Relaxed crystal structures

Mn5Pd10In4Sb (R-3m), relaxed in r2SCAN:
{"group": "R-3m", "cell": {"a": 4.515, "c": 55.329}, "sites": [["Mn", "3a", 0, 0, 0], ["Mn", "6c", 0, 0, 0.201], ["Mn", "6c", 0, 0, 0.3998], ["Pd", "6c", 0, 0, 0.0498], ["Pd", "6c", 0, 0, 0.1501], ["Pd", "6c", 0, 0, 0.2503], ["Pd", "6c", 0, 0, 0.35], ["Pd", "6c", 0, 0, 0.45], ["In", "6c", 0, 0, 0.0996], ["In", "6c", 0, 0, 0.3002], ["Sb", "3b", 0, 0, 0.5]]}

Mn2Pd4InSn (R-3m), relaxed in r2SCAN:
{"group": "R-3m", "cell": {"a": 4.514, "c": 22.113}, "sites": [["Mn", "6c", 0, 0, 0.251], ["Pd", "6c", 0, 0, 0.1258], ["Pd", "6c", 0, 0, 0.3756], ["In", "3a", 0, 0, 0], ["Sn", "3b", 0, 0, 0.5]]}
